Relaxed structures: Tl(0001) on AlPO4(10−12) (berlinite structure)

The metal film is strained to fit the substrate, and the learned potential PET-MAD placed it. DFT then relaxed the substrate's upper half and the film's two nearest planes, with the rest of the film rigid.

The interface (18 Al, 72 O, 18 P and 52 Tl atoms), relaxed in r2SCAN+rVV10:
160
Lattice="3.2694 -9.221 0 14.6382 0 0 0 0 30.9767" pbc="T T F"
O 16.19 -9.118 5.5
O 14.555 -4.508 5.5
O 7.607 -4.986 5.698
O 5.972 -0.375 5.698
O 11.266 -8.113 6.207
O 9.631 -3.502 6.207
O 4.038 -7.967 6.301
O 2.404 -3.357 6.301
O 14.127 -7.667 6.367
O 12.492 -3.057 6.367
P 15.042 -8.887 6.524
O 6.528 -7.723 6.532
P 13.408 -4.277 6.524
O 4.894 -3.112 6.532
Al 7.754 -8.949 6.579
O 12.474 -5.483 6.6
Al 6.12 -4.339 6.579
O 10.839 -0.872 6.6
O 5.075 -5.73 6.672
O 3.44 -1.119 6.672
Al 17.453 -9.068 6.848
P 10.171 -9.005 6.794
Al 15.818 -4.457 6.848
P 8.536 -4.394 6.794
P 5.172 -7.215 7.008
Al 12.533 -7.181 6.965
P 3.538 -2.605 7.008
Al 10.898 -2.571 6.965
O 9.066 -8.22 7.563
O 7.432 -3.61 7.563
O 9.191 -5.428 7.722
O 7.557 -0.817 7.722
O 15.962 -8.674 7.758
O 14.327 -4.064 7.758
O 16.611 -5.625 7.93
O 14.977 -1.015 7.93
O 4.978 -7.388 8.524
O 3.343 -2.778 8.524
O 12.116 -7.27 8.684
O 10.481 -2.659 8.684
Al 9.054 -5.771 9.461
P 16.375 -5.768 9.464
Al 7.42 -1.161 9.461
P 14.74 -1.158 9.464
O 12.875 -5.079 9.555
O 5.719 -4.921 9.564
O 11.241 -0.469 9.555
O 4.084 -0.31 9.564
O 8.105 -7.186 9.836
O 15.496 -6.988 9.752
O 6.471 -2.576 9.836
O 13.861 -2.377 9.752
O 17.279 -9.124 9.94
Al 4.72 -6.314 9.888
P 12.04 -6.318 9.888
O 15.644 -4.514 9.94
Al 3.085 -1.703 9.888
P 10.406 -1.707 9.888
O 9.73 -9.095 10.137
O 8.095 -4.485 10.136
O 3.082 -5.868 10.167
O 10.611 -5.878 10.191
O 1.447 -1.258 10.166
O 8.977 -1.267 10.19
P 8.302 -8.606 10.343
Al 15.66 -8.621 10.305
P 6.667 -3.996 10.343
Al 14.025 -4.01 10.306
O 12.629 -7.016 11.126
O 10.993 -2.405 11.127
O 5.193 -7.203 11.346
O 3.555 -2.588 11.351
O 7.912 -8.609 11.824
O 6.275 -3.998 11.823
O 15.301 -8.457 12.05
O 13.671 -3.848 12.052
O 15.644 -5.946 12.238
O 14.01 -1.338 12.244
O 10.536 -7.969 12.328
O 8.902 -3.364 12.326
Al 12.262 -7.662 12.737
Al 10.627 -3.056 12.738
P 4.935 -7.306 12.86
P 3.299 -2.695 12.865
P 15.195 -7.231 12.975
P 13.563 -2.624 12.98
O 8.488 -5.836 13.057
O 6.854 -1.224 13.053
O 4.136 -8.554 13.226
Al 7.955 -7.513 13.21
O 2.502 -3.944 13.23
Al 6.319 -2.9 13.205
O 4.1 -6.091 13.283
Al 2.405 -5.673 13.349
O 2.463 -1.482 13.294
Al 0.768 -1.062 13.36
P 10.314 -8.992 13.487
O 13.756 -7.183 13.515
P 8.68 -4.383 13.489
O 12.122 -2.578 13.515
O 6.264 -7.32 13.624
O 4.629 -2.708 13.627
O 11.725 -8.819 14.12
O 16.228 -7.153 14.136
O 10.086 -4.206 14.128
O 14.594 -2.546 14.142
O 7.441 -3.851 14.249
O 9.079 -8.463 14.254
Tl 12.154 -5.103 16.977
Tl 12.063 -1.572 16.974
Tl 12.287 -8.621 17.14
Tl 6.396 -7.896 17.09
Tl 15.168 -7.207 17.116
Tl 3.396 -5.725 17.119
Tl 15.016 -3.647 17.127
Tl 3.25 -2.203 17.062
Tl 0.228 -0.036 17.147
Tl 6.278 -4.339 17.22
Tl 9.258 -6.431 17.292
Tl 9.154 -2.877 17.273
Tl 6.112 -0.784 17.291
Tl 11.13 -3.511 19.846
Tl 13.932 -2.027 19.849
Tl 14.238 -9.199 19.858
Tl 8.283 -8.384 19.925
Tl 17.061 -7.698 19.866
Tl 11.221 -7.01 19.896
Tl 5.306 -6.314 19.873
Tl 14.061 -5.593 19.872
Tl 2.287 -4.172 19.867
Tl 5.133 -2.732 19.919
Tl 2.168 -0.63 19.867
Tl 8.173 -4.832 19.957
Tl 8.048 -1.298 19.953
Tl 12.197 -8.635 22.504
Tl 6.316 -7.926 22.504
Tl 15.072 -7.217 22.504
Tl 9.191 -6.507 22.504
Tl 3.309 -5.798 22.504
Tl 12.066 -5.089 22.504
Tl 6.184 -4.379 22.504
Tl 14.941 -3.67 22.504
Tl 9.059 -2.961 22.504
Tl 3.178 -2.251 22.504
Tl 11.934 -1.542 22.504
Tl 6.053 -0.833 22.504
Tl 0.171 -0.123 22.504
Tl 14.158 -8.872 25.262
Tl 8.276 -8.162 25.262
Tl 17.033 -7.453 25.262
Tl 11.151 -6.744 25.262
Tl 5.27 -6.034 25.262
Tl 14.026 -5.325 25.262
Tl 8.145 -4.616 25.262
Tl 2.263 -3.906 25.262
Tl 11.02 -3.197 25.262
Tl 5.138 -2.488 25.262
Tl 13.895 -1.778 25.262
Tl 8.013 -1.069 25.262
Tl 2.132 -0.36 25.262

The strained film alone (52 Tl atoms), relaxed in r2SCAN+rVV10:
52
Lattice="3.2694 -9.221 0 14.6382 0 0 0 0 30.9767" pbc="T T F"
Tl 12.154 -5.103 16.977
Tl 12.063 -1.572 16.974
Tl 12.287 -8.621 17.14
Tl 6.396 -7.896 17.09
Tl 15.168 -7.207 17.116
Tl 3.396 -5.725 17.119
Tl 15.016 -3.647 17.127
Tl 3.25 -2.203 17.062
Tl 0.228 -0.036 17.147
Tl 6.278 -4.339 17.22
Tl 9.258 -6.431 17.292
Tl 9.154 -2.877 17.273
Tl 6.112 -0.784 17.291
Tl 11.13 -3.511 19.846
Tl 13.932 -2.027 19.849
Tl 14.238 -9.199 19.858
Tl 8.283 -8.384 19.925
Tl 17.061 -7.698 19.866
Tl 11.221 -7.01 19.896
Tl 5.306 -6.314 19.873
Tl 14.061 -5.593 19.872
Tl 2.287 -4.172 19.867
Tl 5.133 -2.732 19.919
Tl 2.168 -0.63 19.867
Tl 8.173 -4.832 19.957
Tl 8.048 -1.298 19.953
Tl 12.197 -8.635 22.504
Tl 6.316 -7.926 22.504
Tl 15.072 -7.217 22.504
Tl 9.191 -6.507 22.504
Tl 3.309 -5.798 22.504
Tl 12.066 -5.089 22.504
Tl 6.184 -4.379 22.504
Tl 14.941 -3.67 22.504
Tl 9.059 -2.961 22.504
Tl 3.178 -2.251 22.504
Tl 11.934 -1.542 22.504
Tl 6.053 -0.833 22.504
Tl 0.171 -0.123 22.504
Tl 14.158 -8.872 25.262
Tl 8.276 -8.162 25.262
Tl 17.033 -7.453 25.262
Tl 11.151 -6.744 25.262
Tl 5.27 -6.034 25.262
Tl 14.026 -5.325 25.262
Tl 8.145 -4.616 25.262
Tl 2.263 -3.906 25.262
Tl 11.02 -3.197 25.262
Tl 5.138 -2.488 25.262
Tl 13.895 -1.778 25.262
Tl 8.013 -1.069 25.262
Tl 2.132 -0.36 25.262

The substrate's slab alone (18 Al, 72 O and 18 P atoms), relaxed in r2SCAN+rVV10:
108
Lattice="3.2694 -9.221 0 14.6382 0 0 0 0 30.9767" pbc="T T F"
O 16.19 -9.118 5.5
O 14.555 -4.508 5.5
O 7.607 -4.986 5.698
O 5.972 -0.375 5.698
O 11.266 -8.113 6.207
O 9.631 -3.502 6.207
O 4.038 -7.967 6.301
O 2.404 -3.357 6.301
O 14.127 -7.667 6.367
O 12.492 -3.057 6.367
P 15.042 -8.887 6.524
O 6.528 -7.723 6.532
P 13.408 -4.277 6.524
O 4.894 -3.112 6.532
Al 7.754 -8.949 6.579
O 12.474 -5.483 6.6
Al 6.12 -4.339 6.579
O 10.839 -0.872 6.6
O 5.075 -5.73 6.672
O 3.44 -1.119 6.672
Al 17.453 -9.068 6.848
P 10.171 -9.005 6.794
Al 15.818 -4.457 6.848
P 8.536 -4.394 6.794
P 5.172 -7.215 7.008
Al 12.533 -7.181 6.965
P 3.538 -2.605 7.008
Al 10.898 -2.571 6.965
O 9.066 -8.22 7.563
O 7.432 -3.61 7.563
O 9.191 -5.428 7.722
O 7.557 -0.817 7.722
O 15.962 -8.674 7.758
O 14.327 -4.064 7.758
O 16.611 -5.625 7.93
O 14.977 -1.015 7.93
O 4.978 -7.388 8.524
O 3.343 -2.778 8.524
O 12.116 -7.27 8.684
O 10.481 -2.659 8.684
Al 9.054 -5.771 9.461
P 16.375 -5.768 9.464
Al 7.42 -1.161 9.461
P 14.74 -1.158 9.464
O 12.875 -5.079 9.555
O 5.719 -4.921 9.564
O 11.241 -0.469 9.555
O 4.084 -0.31 9.564
O 8.105 -7.186 9.836
O 15.496 -6.988 9.752
O 6.471 -2.576 9.836
O 13.861 -2.377 9.752
O 17.279 -9.124 9.94
Al 4.72 -6.314 9.888
P 12.04 -6.318 9.888
O 15.644 -4.514 9.94
Al 3.085 -1.703 9.888
P 10.406 -1.707 9.888
O 9.73 -9.094 10.132
O 8.096 -4.484 10.132
O 3.081 -5.868 10.174
O 10.612 -5.875 10.187
O 1.446 -1.257 10.174
O 8.977 -1.264 10.187
P 8.303 -8.606 10.342
Al 15.658 -8.622 10.309
P 6.668 -3.996 10.342
Al 14.023 -4.011 10.309
O 12.627 -7.02 11.122
O 10.992 -2.41 11.122
O 5.204 -7.227 11.324
O 3.569 -2.616 11.324
O 7.911 -8.612 11.821
O 6.276 -4.001 11.821
O 15.292 -8.447 12.051
O 13.657 -3.837 12.051
O 15.609 -5.935 12.188
O 13.975 -1.325 12.188
O 10.526 -7.952 12.32
O 8.892 -3.341 12.32
Al 12.256 -7.667 12.735
Al 10.621 -3.057 12.735
P 4.945 -7.317 12.838
P 3.31 -2.707 12.838
P 15.179 -7.209 12.962
O 8.47 -5.823 13.039
P 13.544 -2.598 12.962
O 6.836 -1.212 13.039
O 4.145 -8.566 13.208
Al 7.962 -7.505 13.199
O 4.099 -6.102 13.238
Al 2.408 -5.681 13.242
O 2.51 -3.955 13.208
Al 6.327 -2.895 13.199
O 2.464 -1.491 13.238
Al 0.773 -1.07 13.242
P 10.308 -8.981 13.479
O 13.746 -7.162 13.503
P 8.673 -4.37 13.479
O 12.111 -2.552 13.503
O 6.266 -7.323 13.608
O 4.631 -2.713 13.608
O 11.721 -8.825 14.099
O 16.233 -7.103 14.096
O 10.086 -4.214 14.099
O 14.598 -2.492 14.096
O 9.079 -8.45 14.249
O 7.444 -3.839 14.249

The strained film alone (52 Tl atoms), relaxed in r2SCAN+rVV10:
52
Lattice="3.2694 -9.221 0 14.6382 0 0 0 0 30.9767" pbc="T T F"
Tl 12.293 -8.635 16.497
Tl 6.412 -7.925 16.497
Tl 15.168 -7.216 16.497
Tl 9.287 -6.507 16.497
Tl 3.405 -5.797 16.497
Tl 12.162 -5.088 16.497
Tl 6.28 -4.379 16.497
Tl 15.037 -3.669 16.497
Tl 9.155 -2.96 16.497
Tl 3.274 -2.251 16.497
Tl 12.03 -1.541 16.497
Tl 6.149 -0.832 16.497
Tl 0.267 -0.123 16.497
Tl 14.276 -9.168 19.222
Tl 8.395 -8.458 19.222
Tl 17.151 -7.749 19.222
Tl 11.27 -7.04 19.222
Tl 5.388 -6.33 19.222
Tl 14.145 -5.621 19.222
Tl 8.263 -4.912 19.222
Tl 2.382 -4.202 19.222
Tl 11.138 -3.493 19.222
Tl 5.257 -2.784 19.221
Tl 14.014 -2.074 19.222
Tl 8.132 -1.365 19.222
Tl 2.25 -0.656 19.222
Tl 12.266 -8.675 21.838
Tl 6.384 -7.965 21.838
Tl 15.141 -7.256 21.838
Tl 9.259 -6.547 21.838
Tl 3.378 -5.837 21.838
Tl 12.134 -5.128 21.838
Tl 6.253 -4.419 21.838
Tl 15.009 -3.709 21.838
Tl 9.128 -3 21.838
Tl 3.246 -2.291 21.838
Tl 12.003 -1.581 21.838
Tl 6.121 -0.872 21.838
Tl 0.24 -0.163 21.838
Tl 14.226 -8.911 24.597
Tl 8.345 -8.202 24.597
Tl 17.101 -7.492 24.597
Tl 11.22 -6.783 24.597
Tl 5.338 -6.074 24.597
Tl 14.095 -5.364 24.597
Tl 8.213 -4.655 24.597
Tl 2.332 -3.946 24.597
Tl 11.088 -3.236 24.597
Tl 5.207 -2.527 24.597
Tl 13.963 -1.818 24.597
Tl 8.082 -1.109 24.597
Tl 2.2 -0.399 24.597
